Relaxed structures from a DFT study of Al on N's site in free-standing monolayer h-BN

They can include metastable forms and reference structures, such as a clean host or a free molecule. Learned potentials proposed many of the starting structures, and made any amorphous part.

A slab (AlB81N80, charge -2), relaxed in HSE06:
162
Lattice="22.4557 0 0 -11.2278 19.4472 0 0 0 16" pbc="T T F"
B 9.976 -0.001 6.67
B 12.48 -0.001 6.668
N 9.979 1.44 6.67
N 12.477 1.44 6.668
B 8.724 2.157 6.71
B 11.228 2.158 6.666
B 13.732 2.157 6.707
N 8.73 3.6 6.71
N 11.228 3.6 6.668
N 13.726 3.6 6.706
B 9.976 4.318 6.686
B 12.48 4.318 6.685
N 7.482 5.761 6.75
N 9.979 5.761 6.689
N 12.477 5.761 6.687
N 14.974 5.761 6.745
B 8.727 6.479 6.715
B 11.228 6.481 6.689
B 13.729 6.479 6.712
N 8.731 7.923 6.712
N 11.228 7.923 6.697
N 13.725 7.923 6.709
N 16.221 7.923 6.746
B 7.48 8.642 6.728
B 9.979 8.645 6.71
B 12.478 8.645 6.709
B 14.976 8.642 6.725
N -4.988 10.084 6.73
N -2.493 10.083 6.742
N 2.493 10.083 6.744
N 4.988 10.084 6.732
N 7.484 10.085 6.726
N 9.98 10.086 6.727
N 12.476 10.086 6.726
N 14.972 10.085 6.724
B -6.235 10.806 6.728
B -3.739 10.802 6.726
B -1.246 10.801 6.731
B 1.246 10.801 6.731
B 3.74 10.802 6.727
B 6.235 10.806 6.729
B 8.732 10.81 6.738
B 11.228 10.811 6.746
B 13.725 10.81 6.738
N -6.237 12.247 6.733
N -3.742 12.246 6.708
N -1.247 12.245 6.697
N 1.247 12.245 6.697
N 3.742 12.246 6.708
N 6.237 12.247 6.733
B -4.99 12.969 6.724
B -2.495 12.966 6.696
B 0 12.964 6.687
B 2.495 12.966 6.696
B 4.991 12.969 6.723
N -4.991 14.409 6.734
N -2.495 14.407 6.685
N 0 14.406 6.668
N 2.496 14.407 6.684
N 4.991 14.409 6.732
B -3.746 15.13 6.713
B -1.249 15.127 6.671
B 1.249 15.127 6.67
B 3.746 15.13 6.711
N -3.744 16.568 6.722
N -1.248 16.567 6.663
N 1.248 16.567 6.662
N 3.745 16.568 6.719
B -2.5 17.288 6.692
B 0 17.287 6.658
B 2.5 17.288 6.689
N -2.498 18.727 6.693
N 0 18.727 6.653
N 2.499 18.727 6.69
B 7.473 0 6.755
B 14.983 0 6.751
N 7.481 1.439 6.758
N 14.975 1.439 6.754
B 6.222 2.156 6.85
B 16.234 2.156 6.844
N 6.235 3.6 6.842
N 16.221 3.6 6.836
B 7.474 4.316 6.765
B 14.983 4.316 6.76
B 6.227 6.476 6.784
B 16.229 6.476 6.78
N -3.739 7.922 6.798
N -1.245 7.919 6.848
N 1.245 7.919 6.85
N 3.74 7.922 6.801
N 6.235 7.923 6.75
B -4.983 8.639 6.757
B -2.488 8.635 6.796
B 0 8.634 6.818
B 2.489 8.635 6.798
B 4.983 8.639 6.76
N 0 10.083 6.752
N 8.732 12.248 6.766
N 11.228 12.248 6.787
N 13.724 12.248 6.766
B -7.486 12.974 6.767
B 7.486 12.974 6.767
B 9.981 12.978 6.81
B 12.475 12.978 6.81
N -7.485 14.41 6.805
N 7.485 14.41 6.804
B -6.242 15.137 6.791
B 6.243 15.136 6.788
N -6.241 16.572 6.836
N 6.241 16.572 6.832
B -4.999 17.292 6.793
B 4.999 17.292 6.79
N -4.996 18.728 6.818
N 4.996 18.728 6.814
B 4.971 0.002 6.948
B 17.485 0.002 6.943
N 17.467 1.44 6.948
B 4.973 4.312 6.933
B 17.483 4.312 6.928
N 4.987 5.762 6.858
N 17.469 5.762 6.853
B -3.73 6.472 6.872
B 3.73 6.472 6.876
N 9.98 14.409 6.88
N 12.476 14.409 6.881
B -8.736 15.142 6.886
B 8.736 15.142 6.885
N 4.989 1.44 6.954
N -2.493 5.763 6.969
N 2.494 5.763 6.972
B -1.239 6.466 6.967
B 1.24 6.466 6.968
B 11.228 15.146 6.96
N -8.732 16.568 6.976
N 8.732 16.568 6.974
B -7.496 17.302 6.962
B 7.496 17.302 6.958
B 3.725 2.151 7.146
B 18.731 2.15 7.141
N 3.749 3.605 7.095
N 18.707 3.605 7.09
B -2.477 4.312 7.149
N 0 5.753 7.069
N 11.228 16.56 7.111
N -7.493 18.733 7.06
N 7.494 18.733 7.056
B 2.477 4.312 7.152
B -9.98 17.308 7.159
B 9.98 17.308 7.158
B 2.477 0.012 7.331
B 19.979 0.012 7.328
B 0 4.299 7.333
N 2.525 1.45 7.421
N 19.931 1.45 7.418
N -1.269 3.621 7.42
N 1.27 3.621 7.422
N -9.973 18.7 7.424
N 9.973 18.7 7.423
B 1.36 2.226 7.973
B 21.095 2.225 7.971
B 11.228 19.321 7.973
Al -0.001 1.442 9.347

A slab (AlB81N80), relaxed in r2SCAN+rVV10:
162
Lattice="22.4948 0 0 -11.2474 19.4811 0 0 0 16" pbc="T T F"
B -0.024 1.884 7.076
B 1.429 2.176 7.72
B 21.046 2.168 7.786
N 2.63 1.434 7.996
N 19.86 1.431 8.121
N 1.277 3.605 8.107
B 3.834 2.169 8.247
N -1.281 3.602 8.153
B -0.001 4.305 8.213
B -8.625 19.471 8.205
N 3.789 3.611 8.318
B 2.526 4.323 8.296
N -7.402 18.747 8.332
B 8.624 19.471 8.342
N 5.063 1.443 8.425
B 18.66 2.167 8.381
N 18.706 3.61 8.426
B 19.968 4.321 8.367
N 0 5.741 8.42
N -9.856 18.782 8.382
B -6.175 19.478 8.434
Al 0.006 0.382 8.544
B 5.025 4.333 8.495
N -2.508 5.757 8.509
N 2.509 5.758 8.457
B -1.25 6.469 8.511
B 1.251 6.47 8.488
N -8.719 16.602 8.503
B -7.456 17.311 8.473
B -9.96 17.351 8.487
N 7.404 18.749 8.49
N 9.858 18.784 8.491
N 17.435 1.443 8.582
B 6.29 2.17 8.577
N 6.273 3.613 8.593
B 17.471 4.333 8.601
N 5.012 5.773 8.572
B 3.757 6.485 8.554
B 18.739 6.484 8.613
N -1.249 7.912 8.609
N 1.25 7.913 8.594
N 3.752 7.926 8.632
B 0.001 8.636 8.634
B 2.499 8.64 8.645
N -7.488 14.435 8.647
N 12.498 14.46 8.645
B -8.735 15.164 8.599
B 11.249 15.198 8.633
N -6.217 16.586 8.586
N 8.721 16.604 8.6
N 11.249 16.654 8.577
B -4.969 17.309 8.635
B 7.458 17.312 8.605
B 9.962 17.352 8.557
N -4.949 18.752 8.592
B 6.178 19.479 8.594
B 7.531 -0.001 8.704
N 7.527 1.444 8.703
B 16.206 2.17 8.714
N 16.224 3.613 8.712
B 7.513 4.337 8.705
N 7.507 5.78 8.719
N 17.484 5.773 8.654
B 6.257 6.498 8.666
B 16.238 6.498 8.735
N -3.751 7.926 8.67
N 6.253 7.94 8.701
N 16.242 7.94 8.746
B -2.498 8.64 8.664
B 5 8.653 8.687
B 7.501 8.666 8.743
B 17.495 8.653 8.718
N -4.998 10.096 8.733
N -2.497 10.084 8.713
N 0 10.079 8.703
N 2.498 10.083 8.709
N 4.999 10.096 8.727
N 7.501 10.11 8.75
B -6.247 10.823 8.739
B -3.746 10.811 8.732
B -1.248 10.804 8.73
B 1.249 10.804 8.733
B 3.746 10.81 8.739
B 6.248 10.823 8.746
N -6.245 12.266 8.724
N -3.744 12.254 8.749
N 8.75 12.282 8.738
N 11.248 12.289 8.727
N 13.746 12.282 8.715
B -7.493 12.994 8.697
B -4.992 12.98 8.73
B 7.495 12.993 8.74
B 9.999 13.013 8.715
B 12.497 13.013 8.697
N -4.987 14.422 8.714
N 7.489 14.435 8.719
N 9.999 14.461 8.675
B -6.232 15.147 8.65
B -3.737 15.141 8.749
B 6.233 15.146 8.745
B 8.737 15.165 8.666
N -3.73 16.584 8.737
N 6.219 16.587 8.715
N 4.951 18.753 8.741
B 14.964 -0.001 8.829
N 14.968 1.444 8.828
B 8.764 2.17 8.796
N 8.758 3.615 8.792
B 10.001 4.34 8.842
B 14.982 4.338 8.797
N 10 5.783 8.827
N 14.988 5.781 8.792
B 8.753 6.505 8.776
B 11.247 6.507 8.837
B 13.742 6.505 8.822
N 8.751 7.948 8.773
N 13.744 7.949 8.803
N 11.247 7.951 8.814
B 9.999 8.674 8.788
B 12.496 8.674 8.8
B 14.994 8.667 8.771
N 9.999 10.118 8.77
N 12.496 10.118 8.773
N 14.995 10.11 8.756
B 8.75 10.838 8.754
B 11.248 10.843 8.759
B 13.746 10.838 8.75
N -1.248 12.247 8.774
N 1.248 12.247 8.786
N 3.745 12.253 8.779
N 6.246 12.266 8.758
B -2.495 12.973 8.773
B 0 12.97 8.802
B 2.495 12.972 8.804
B 4.993 12.979 8.778
N -2.493 14.416 8.793
N 0 14.414 8.843
N 2.493 14.415 8.843
N 4.988 14.421 8.792
B -1.246 15.138 8.834
B 3.738 15.14 8.828
N 3.731 16.583 8.84
B -2.486 17.309 8.804
B 4.971 17.309 8.766
N -2.481 18.753 8.809
B 10.005 -0.001 8.874
B 12.486 -0.001 8.921
N 10.004 1.444 8.876
N 12.488 1.444 8.924
B 11.246 2.171 8.904
B 13.729 2.171 8.881
N 11.246 3.615 8.891
N 13.736 3.615 8.869
B 12.492 4.34 8.878
N 12.494 5.784 8.856
B 1.245 15.138 8.864
N -1.245 16.582 8.858
N 1.243 16.582 8.897
B -0.001 17.308 8.896
B 2.486 17.308 8.883
N -0.002 18.753 8.918
N 2.479 18.753 8.9

A slab (AlB81N80), relaxed in HSE06:
162
Lattice="22.4557 0 0 -11.2278 19.4472 0 0 0 16" pbc="T T F"
B -0.005 1.89 7.081
B 1.439 2.178 7.741
B 21.013 2.177 7.754
N 2.629 1.433 8.04
N 19.826 1.432 8.065
N -1.278 3.598 8.142
N 1.278 3.599 8.133
B 0 4.298 8.222
B 3.828 2.166 8.301
B 18.627 2.166 8.328
B 2.521 4.316 8.339
B -8.609 19.44 8.255
B 8.608 19.439 8.282
N 3.782 3.606 8.372
N 18.674 3.605 8.393
B 19.934 4.316 8.351
N 0 5.732 8.435
N -7.389 18.716 8.387
N 7.389 18.716 8.419
N -9.837 18.751 8.427
N 9.837 18.751 8.448
B 5.064 -0.002 8.492
B 17.393 -0.002 8.525
Al 0.001 0.38 8.55
N 5.054 1.441 8.485
N 17.403 1.441 8.517
N -2.504 5.748 8.505
N 2.504 5.748 8.498
B -1.248 6.459 8.519
B 1.248 6.459 8.516
N -8.704 16.575 8.538
B -9.943 17.322 8.514
B -7.443 17.282 8.519
B 7.443 17.282 8.546
B 9.943 17.322 8.528
B 6.279 2.167 8.635
B 5.015 4.326 8.551
B 17.441 4.326 8.569
N 5.002 5.764 8.623
N 17.453 5.764 8.635
B 3.749 6.474 8.598
B 18.706 6.474 8.605
N -1.247 7.899 8.62
N 1.247 7.899 8.62
B -8.72 15.139 8.622
B 8.72 15.139 8.636
B 11.228 15.173 8.631
N -6.207 16.559 8.63
N 8.705 16.575 8.557
N 11.228 16.626 8.576
N -4.941 18.72 8.646
B 16.177 2.167 8.661
N 6.261 3.608 8.65
N 16.195 3.608 8.671
B 6.246 6.487 8.711
B 16.21 6.487 8.719
N -3.745 7.913 8.669
N 3.745 7.913 8.668
N 6.242 7.927 8.736
N 16.213 7.927 8.739
B -2.494 8.626 8.671
B 0 8.621 8.652
B 2.493 8.626 8.672
B 4.991 8.639 8.717
B 17.465 8.639 8.716
N -4.99 10.079 8.738
N -2.493 10.067 8.723
N 0 10.062 8.718
N 2.493 10.066 8.727
N 4.99 10.079 8.743
B -6.236 10.805 8.746
B -3.739 10.792 8.742
B -1.246 10.786 8.743
B 1.246 10.786 8.745
B 3.739 10.792 8.749
N -6.235 12.245 8.738
N 6.235 12.245 8.749
N 8.734 12.262 8.731
N 11.228 12.268 8.727
N 13.722 12.262 8.724
B -7.481 12.972 8.712
B -4.984 12.958 8.749
B 7.481 12.972 8.724
B 9.981 12.992 8.708
B 12.475 12.992 8.703
N -7.475 14.411 8.671
N -4.979 14.397 8.741
N 7.475 14.411 8.687
N 9.981 14.436 8.661
N 12.475 14.436 8.654
B -6.222 15.121 8.683
B 6.222 15.121 8.703
N 6.207 16.559 8.657
B -4.961 17.279 8.681
B 4.961 17.279 8.708
N 4.941 18.72 8.676
B 7.518 0 8.752
B 14.937 0 8.776
N 7.514 1.442 8.755
N 14.942 1.442 8.779
B 8.749 2.168 8.836
N 8.743 3.609 8.833
N 13.713 3.609 8.846
B 7.499 4.331 8.754
B 14.956 4.331 8.769
N 7.494 5.771 8.763
N 14.962 5.771 8.773
B 8.737 6.495 8.808
B 11.228 6.497 8.847
B 13.718 6.495 8.813
N 8.736 7.935 8.798
N 11.228 7.938 8.823
N 13.72 7.936 8.799
B 7.488 8.652 8.768
B 9.982 8.66 8.803
B 12.474 8.66 8.803
B 14.968 8.653 8.768
N 7.487 10.093 8.762
N 9.982 10.101 8.778
N 12.474 10.101 8.776
N 14.968 10.093 8.758
B 6.236 10.805 8.753
B 8.734 10.82 8.759
B 11.228 10.826 8.762
B 13.722 10.82 8.754
N -3.738 12.233 8.764
N -1.246 12.227 8.786
N 1.245 12.226 8.79
N 3.738 12.233 8.775
B 0 12.948 8.808
B -2.491 12.95 8.789
B 2.49 12.95 8.798
B 4.984 12.957 8.762
N -2.488 14.391 8.813
N 0 14.389 8.846
N 2.488 14.391 8.824
N 4.979 14.397 8.759
B -3.731 15.115 8.778
B -1.244 15.113 8.846
B 3.731 15.115 8.795
N -3.724 16.556 8.774
N 3.724 16.555 8.795
B -2.482 17.279 8.834
B 2.482 17.279 8.849
N -2.476 18.721 8.845
B 9.989 0 8.895
B 12.466 0 8.904
N 9.988 1.442 8.901
N 12.467 1.443 8.909
B 11.227 2.168 8.911
B 13.706 2.168 8.851
N 11.228 3.61 8.9
B 9.984 4.333 8.868
B 12.471 4.333 8.873
N 9.983 5.774 8.851
N 12.472 5.774 8.854
B 1.243 15.112 8.853
N -1.242 16.554 8.873
N 1.241 16.554 8.881
B 0 17.278 8.896
N 0 18.721 8.919
N 2.476 18.721 8.862

A slab (AlB81N80, charge +2), relaxed in HSE06:
162
Lattice="22.4557 0 0 -11.2278 19.4472 0 0 0 16" pbc="T T F"
Al -5.915 17.855 6.756
B 7.474 0.034 9.046
B -6.272 15.12 9.03
N -6.273 16.597 8.966
N -5.034 18.744 8.97
N -7.528 18.753 9.029
B 2.449 0.027 9.097
B 4.946 0.042 9.071
B 9.96 0.027 9.124
N 2.417 1.456 9.137
N 4.938 1.461 9.11
N 7.445 1.46 9.082
N 9.947 1.462 9.132
B 3.691 2.191 9.145
B 6.204 2.19 9.116
B 8.708 2.188 9.124
B 16.185 10.815 9.14
N -6.272 12.263 9.104
N -3.776 12.261 9.132
N 13.69 12.267 9.13
B -5.022 12.97 9.1
B -2.525 12.975 9.146
B 12.441 12.98 9.146
B 14.935 12.974 9.098
N -7.521 14.432 9.06
N -5.026 14.425 9.064
N -2.529 14.423 9.131
N 12.443 14.433 9.134
B -3.769 15.13 9.102
B 13.681 15.142 9.096
N -8.776 16.603 9.094
N -3.776 16.586 9.104
N -1.28 16.588 9.14
B -7.542 17.305 9.062
B -5.004 17.294 9.098
B -2.511 17.308 9.111
B 12.424 17.317 9.133
N -2.529 18.749 9.081
N -10.032 18.788 9.13
B 12.45 0.024 9.185
B 14.942 0.023 9.225
B 17.433 0.024 9.24
B 19.92 0.019 9.226
B 22.419 0.046 9.178
N 12.447 1.462 9.187
N 14.947 1.463 9.225
N 17.451 1.463 9.24
N 19.968 1.458 9.227
B 1.19 2.171 9.18
B 11.202 2.185 9.168
B 13.696 2.184 9.21
B 16.19 2.184 9.235
B 18.683 2.188 9.236
B 21.165 2.187 9.216
N -1.258 3.588 9.222
N 1.185 3.576 9.208
N 3.696 3.611 9.18
N 6.198 3.616 9.155
N 8.698 3.62 9.155
N 11.196 3.621 9.181
N 13.694 3.621 9.212
N 16.192 3.62 9.232
N 18.691 3.615 9.235
B -0.037 4.349 9.223
B 2.455 4.33 9.206
B 4.957 4.344 9.183
B 7.456 4.345 9.168
B 9.952 4.345 9.178
B 12.446 4.344 9.2
B 14.938 4.343 9.221
B 17.43 4.343 9.232
B 19.923 4.335 9.231
N -2.521 5.765 9.228
N -0.034 5.766 9.231
N 2.453 5.759 9.225
N 4.952 5.772 9.21
N 7.45 5.778 9.195
N 9.948 5.781 9.194
N 12.444 5.781 9.203
N 14.94 5.78 9.214
N 17.437 5.777 9.223
B -1.284 6.499 9.229
B 1.215 6.499 9.233
B 3.707 6.496 9.226
B 6.206 6.502 9.212
B 8.702 6.503 9.202
B 11.197 6.503 9.2
B 13.691 6.502 9.204
B 16.184 6.501 9.211
B 18.679 6.497 9.22
N -3.773 7.933 9.204
N -1.28 7.932 9.222
N 1.214 7.931 9.235
N 3.707 7.931 9.237
N 6.204 7.937 9.228
N 8.7 7.941 9.213
N 11.196 7.942 9.201
N 13.691 7.942 9.192
N 16.187 7.939 9.193
B -2.529 8.657 9.205
B -0.033 8.658 9.226
B 2.463 8.659 9.239
B 4.958 8.659 9.238
B 7.454 8.662 9.225
B 9.949 8.662 9.208
B 12.443 8.661 9.191
B 14.937 8.659 9.181
B 17.433 8.656 9.186
N -5.022 10.099 9.159
N -2.528 10.097 9.185
N -0.032 10.096 9.216
N 2.463 10.097 9.239
N 4.958 10.099 9.244
N 7.454 10.103 9.231
N 9.949 10.104 9.206
N 12.444 10.104 9.177
N 14.938 10.102 9.156
B -3.775 10.815 9.159
B -1.279 10.817 9.193
B 1.217 10.819 9.225
B 3.712 10.821 9.243
B 6.207 10.823 9.24
B 8.702 10.823 9.22
B 11.195 10.821 9.187
B 13.69 10.818 9.154
N -1.28 12.26 9.176
N 1.216 12.261 9.217
N 3.713 12.263 9.241
N 6.209 12.266 9.242
N 8.704 12.268 9.219
N 11.197 12.268 9.177
B -0.03 12.98 9.193
B 2.466 12.983 9.228
B 4.961 12.984 9.243
B 7.456 12.986 9.233
B 9.948 12.984 9.198
N -0.032 14.425 9.182
N 2.466 14.426 9.222
N 4.964 14.428 9.242
N 7.462 14.434 9.234
N 9.953 14.434 9.197
B -1.274 15.142 9.153
B 1.22 15.145 9.199
B 3.715 15.146 9.232
B 6.209 15.146 9.24
B 11.193 15.145 9.167
B 8.705 15.151 9.219
N 1.218 16.588 9.191
N 3.717 16.589 9.229
N 6.215 16.592 9.241
N 8.715 16.606 9.221
N 11.197 16.603 9.167
B -0.023 17.309 9.162
B 2.469 17.308 9.21
B 4.962 17.309 9.238
B 7.455 17.307 9.235
B 9.954 17.318 9.2
N -0.03 18.749 9.155
N 2.468 18.75 9.208
N 4.967 18.752 9.237
N 7.466 18.755 9.237
N 9.972 18.795 9.206

A slab (AlB81N80, charge +1, net moment 1 μB), relaxed in HSE06:
162
Lattice="22.4557 0 0 -11.2278 19.4472 0 0 0 16" pbc="T T F"
Al -0.014 1.436 6.763
B 1.431 2.267 8.282
N 2.544 1.469 8.603
N 1.297 3.63 8.603
B 2.49 0.04 8.75
B 3.795 2.19 8.792
N -1.186 3.485 8.821
N 3.777 3.621 8.826
B 0.032 4.298 8.751
B 2.546 4.353 8.792
N -10.051 18.839 8.82
B 4.99 0.015 8.901
B 22.344 0.059 8.921
N 5.008 1.455 8.909
B 21.203 2.035 8.921
B 19.989 4.263 8.904
N -2.469 5.706 8.893
N 0.013 5.726 8.853
N 2.516 5.771 8.911
B -3.726 6.452 8.932
B -1.236 6.456 8.892
B 1.26 6.475 8.903
N -3.731 7.895 8.928
N -1.241 7.894 8.925
B -4.982 8.63 8.944
B -2.49 8.626 8.931
N -4.988 10.074 8.937
N -2.495 10.067 8.947
B -6.237 10.805 8.946
B -3.743 10.797 8.943
N -6.245 12.251 8.937
B -7.492 12.979 8.943
B -4.997 12.968 8.942
N -7.504 14.43 8.926
N -5.005 14.414 8.945
B -6.251 15.139 8.929
B -8.751 15.156 8.93
N -8.768 16.617 8.891
N -6.26 16.586 8.922
B -7.503 17.31 8.89
B 12.438 17.341 8.903
N -7.51 18.757 8.851
B 7.484 0.006 9.02
N 7.493 1.447 9.039
B 6.261 2.174 8.989
N 6.257 3.612 9.008
N 18.733 3.573 8.998
B 5.024 4.341 8.953
B 17.474 4.309 9.023
N 17.48 5.743 8.977
N 5.009 5.774 9.008
B 3.765 6.496 8.991
B 16.228 6.475 9
N 1.251 7.909 8.962
N 3.752 7.927 9.042
N 13.732 7.924 9.033
N 16.227 7.914 8.973
B 0.002 8.63 8.959
B 2.499 8.639 9.023
B 14.978 8.643 8.992
N -0.003 10.069 8.995
N 12.481 10.091 9.033
N 14.973 10.086 8.971
B -1.251 10.794 8.981
B 1.244 10.795 9.047
B 13.726 10.811 8.991
N -3.75 12.241 8.952
N -1.255 12.235 9.007
N 13.72 12.257 8.971
B -2.502 12.961 8.987
B 12.473 12.977 8.999
N -2.507 14.404 9.006
N 12.466 14.428 8.976
B -3.753 15.128 8.979
B 11.221 15.139 9.022
N -3.757 16.572 8.992
N 11.213 16.598 8.997
B -5.001 17.295 8.956
B -2.505 17.288 9.044
N -5.001 18.738 8.959
B 9.976 0.001 9.11
N 9.983 1.442 9.119
N 19.95 1.406 9.076
B 18.696 2.146 9.085
B 8.743 2.167 9.087
B 11.231 2.164 9.142
B 16.209 2.156 9.148
N 8.745 3.607 9.098
N 11.237 3.604 9.134
N 13.731 3.601 9.131
N 16.228 3.593 9.091
B 7.506 4.333 9.068
B 9.993 4.328 9.118
B 12.483 4.325 9.123
B 14.976 4.32 9.092
N 7.5 5.771 9.086
N 9.993 5.768 9.115
N 12.486 5.765 9.099
N 14.982 5.758 9.05
B 6.258 6.495 9.069
B 8.748 6.492 9.108
B 11.24 6.488 9.103
B 13.732 6.484 9.062
N 6.249 7.931 9.1
N 8.744 7.931 9.116
N 11.238 7.929 9.088
B 5.001 8.649 9.09
B 12.484 8.649 9.052
B 7.497 8.651 9.12
B 9.991 8.651 9.103
N 2.493 10.076 9.064
N 4.993 10.085 9.122
N 7.492 10.09 9.136
N 9.988 10.092 9.1
B 3.741 10.8 9.113
B 6.241 10.805 9.145
B 8.739 10.81 9.125
B 11.234 10.812 9.062
N 1.24 12.235 9.082
N 3.737 12.239 9.147
N 8.736 12.252 9.132
N 11.23 12.257 9.05
B -0.009 12.958 9.059
B 2.487 12.957 9.134
B 9.981 12.971 9.093
N -0.011 14.399 9.088
N 9.978 14.419 9.091
B -1.258 15.122 9.058
B 1.236 15.119 9.142
B 8.724 15.121 9.148
N -1.259 16.564 9.08
B -0.011 17.283 9.131
B 9.959 17.279 9.085
N -2.503 18.73 9.061
N -0.008 18.725 9.144
N 9.945 18.735 9.076
B 8.678 19.416 9.137
B 12.466 -0.002 9.175
N 12.475 1.44 9.167
N 14.967 1.437 9.183
N 17.46 1.43 9.161
B 13.72 2.161 9.163
N 6.237 12.245 9.17
B 4.984 12.958 9.178
B 7.483 12.963 9.165
N 2.484 14.398 9.166
N 4.981 14.398 9.207
N 7.48 14.405 9.184
B 3.73 15.117 9.203
B 6.226 15.114 9.213
N 1.235 16.561 9.164
N 3.73 16.559 9.224
N 6.223 16.556 9.233
N 8.721 16.567 9.161
B 2.481 17.28 9.202
B 4.972 17.276 9.237
B 7.462 17.267 9.209
N 2.484 18.723 9.205
N 4.974 18.719 9.233
N 7.457 18.711 9.208
B 3.726 19.443 9.211
B 6.209 19.437 9.209

A slab (AlB81N80, charge +1, net moment 1 μB), relaxed in HSE06:
162
Lattice="22.4557 0 0 -11.2278 19.4472 0 0 0 16" pbc="T T F"
Al 0.971 7.729 6.58
N 1.24 7.913 9.226
N -0.008 5.739 9.333
N 2.482 5.735 9.329
B -1.255 6.471 9.328
B 1.242 6.461 9.252
B 3.734 6.468 9.331
N -1.251 7.91 9.297
N 3.732 7.911 9.308
B -2.504 8.639 9.338
B -0.013 8.648 9.301
B 2.497 8.645 9.301
B 4.986 8.638 9.34
B -0.006 0.018 9.403
B 4.982 -0.001 9.413
B 7.477 -0.001 9.416
B 9.973 -0.001 9.417
B 12.47 -0.001 9.416
B 14.967 -0.001 9.414
B 17.462 -0.001 9.41
N 2.442 1.432 9.402
N 4.963 1.438 9.408
N 7.47 1.439 9.41
N 9.971 1.439 9.412
N 12.472 1.439 9.412
N 14.975 1.44 9.411
N 17.481 1.439 9.409
N 20.002 1.433 9.405
B -1.233 2.144 9.4
B 1.222 2.145 9.39
B 3.723 2.158 9.4
B 6.224 2.158 9.404
B 8.724 2.159 9.407
B 11.222 2.159 9.409
B 13.72 2.159 9.409
B 16.22 2.159 9.407
B 18.721 2.159 9.404
N -1.226 3.557 9.395
N 1.214 3.556 9.38
N 3.723 3.588 9.386
N 6.223 3.596 9.393
N 8.723 3.598 9.399
N 11.222 3.599 9.402
N 13.721 3.598 9.403
N 16.221 3.597 9.401
N 18.722 3.59 9.396
B -0.007 4.319 9.376
B 2.484 4.301 9.368
B 4.982 4.315 9.379
B 7.478 4.318 9.39
B 9.974 4.319 9.397
B 12.47 4.319 9.4
B 14.966 4.319 9.399
B 17.462 4.317 9.393
B 19.96 4.303 9.385
N -2.492 5.739 9.362
N 4.978 5.752 9.36
N 7.475 5.757 9.379
N 9.973 5.759 9.39
N 12.47 5.759 9.394
N 14.968 5.757 9.392
N 17.466 5.753 9.381
B 6.231 6.477 9.364
B 8.726 6.479 9.382
B 11.222 6.479 9.39
B 13.717 6.479 9.391
B 16.213 6.478 9.384
B 18.709 6.472 9.365
N -3.745 7.911 9.355
N 6.229 7.917 9.356
N 8.725 7.919 9.377
N 11.222 7.92 9.386
N 13.718 7.919 9.388
N 16.214 7.917 9.38
B 7.48 8.64 9.368
B 9.974 8.64 9.382
B 12.469 8.64 9.387
B 14.964 8.64 9.385
B 17.459 8.638 9.371
N -4.996 10.078 9.377
N -2.501 10.076 9.364
N -0.007 10.079 9.375
N 2.489 10.078 9.352
N 4.984 10.078 9.355
N 7.479 10.081 9.371
N 9.974 10.082 9.382
N 12.469 10.082 9.388
N 14.964 10.081 9.386
B -3.751 10.801 9.379
B -1.256 10.803 9.383
B 1.241 10.804 9.374
B 3.74 10.802 9.366
B 6.234 10.801 9.37
B 8.728 10.802 9.38
B 11.222 10.801 9.387
B 13.716 10.801 9.389
B 16.21 10.801 9.386
N -6.247 12.243 9.395
N -3.751 12.241 9.396
N -1.255 12.241 9.403
N 1.242 12.241 9.397
N 3.739 12.241 9.387
N 6.235 12.243 9.383
N 8.729 12.245 9.385
N 11.222 12.245 9.39
N 13.715 12.245 9.394
B -4.999 12.962 9.4
B -2.503 12.963 9.405
B -0.007 12.963 9.406
B 2.491 12.963 9.398
B 4.987 12.963 9.391
B 7.482 12.964 9.388
B 9.975 12.963 9.39
B 12.468 12.963 9.394
B 14.962 12.964 9.398
N -7.498 14.41 9.404
N -5.001 14.405 9.409
N -2.504 14.404 9.414
N -0.006 14.403 9.415
N 2.492 14.404 9.408
N 4.989 14.405 9.401
N 7.486 14.41 9.396
N 9.977 14.41 9.395
N 12.467 14.41 9.399
B -6.247 15.124 9.409
B -3.751 15.124 9.414
B -1.255 15.124 9.417
B 1.242 15.124 9.414
B 3.739 15.124 9.408
B 6.235 15.124 9.401
B 8.732 15.129 9.398
B 11.222 15.125 9.399
B 13.712 15.128 9.404
N -8.751 16.581 9.408
N -6.252 16.568 9.414
N -3.754 16.566 9.418
N -1.255 16.565 9.42
N 1.243 16.565 9.418
N 3.742 16.566 9.413
N 6.24 16.569 9.406
N 8.739 16.581 9.401
N 11.222 16.579 9.402
B -7.495 17.284 9.412
B -4.999 17.285 9.416
B -2.503 17.285 9.419
B -0.006 17.285 9.419
B 2.491 17.285 9.416
B 4.987 17.285 9.411
B 7.483 17.284 9.405
B 9.984 17.294 9.402
B 12.46 17.294 9.405
N -7.503 18.73 9.412
N -5.005 18.728 9.416
N -2.505 18.727 9.418
N -0.006 18.726 9.418
N 2.494 18.727 9.416
N 4.993 18.728 9.413
N 7.491 18.73 9.408
N -10.007 18.767 9.406
N 9.995 18.767 9.402
B -8.735 19.442 9.407
B 8.723 19.442 9.405
